Crystal record: Y3SiC (Pm-3m)

Y3SiC was derived from Sc3SiC (Pm-3m; itself a constructed crystal) by replacing Sc by Y.

Method
We optimised the atoms and lattice with plane-wave PBEsol in our DFT code, keeping the symmetry. For comparison we relaxed it with the hybrid HSE06 (our DFT code) and the machine-learned potential MACE-MPA-0.

Computing times, on virtual CPUs of a shared AMD EPYC server
Method | k-points | One run
PBEsol (our DFT code) | 8×8×8 | 13 s on 1 CPU
r2SCAN (our DFT code) | 8×8×8 | 13 s on 1 CPU
OFR2 (VASP) | 8×8×8 | not given
HSE06 (our DFT code) | 7×7×7 | 33 s on 4 CPUs
MACE-MPA-0 | n/a | under 1 s on 1 CPU
One run is the wall time to compute the 5-atom cell from scratch, at fixed geometry with those k-points, plus any analysis of its bands, orbitals and charges, which differs between methods.

A machine-learned potential finds that this structure, once disturbed, distorts and gains at least 32 meV per atom. The formation energy's elemental references include diamond-cubic C. HSE06 tends to make a metal's bands too wide and its moments too large, so a GGA is often nearer to measurement. The density of states is a broadened average over interpolated bands, and can be 20% or more from the value at the Fermi level itself.

Structure
data_Y3SiC
_symmetry_space_group_name_H-M 'Pm-3m'
_symmetry_Int_Tables_number 221
_cell_length_a 4.748
_cell_length_b 4.748
_cell_length_c 4.748
_cell_angle_alpha 90
_cell_angle_beta 90
_cell_angle_gamma 90
loop_
_atom_site_label
_atom_site_fract_x
_atom_site_fract_y
_atom_site_fract_z
C1 0.5 0.5 0.5
Si1 0 0 0
Y1 0 0.5 0.5

Properties
Formation energy (eV/atom): PBEsol gives −0.537, HSE06 gives −0.590, MACE-MPA-0 gives −0.495
Volume per atom (Å³): PBEsol gives 21.41, HSE06 gives 21.94, MACE-MPA-0 gives 22.13
Bulk modulus (GPa): PBEsol gives 91, HSE06 gives 91, MACE-MPA-0 gives 92
Density of states at E_F (states/eV per atom): PBEsol gives 0.41, HSE06 gives 0.39
Shear modulus (GPa): PBEsol gives 69, HSE06 gives 72, MACE-MPA-0 gives 58
Debye temperature from elasticity (K): PBEsol gives 449, HSE06 gives 461, MACE-MPA-0 gives 418

It has no band gap in PBEsol, and the states at the Fermi level are mainly Y d. It has none in HSE06 either.

Stability
At 0 K, PBEsol finds no imaginary vibration at the zone centre, though MACE-MPA-0 finds it unstable, with imaginary vibration in a supercell of 40 atoms (down to 69i cm⁻¹).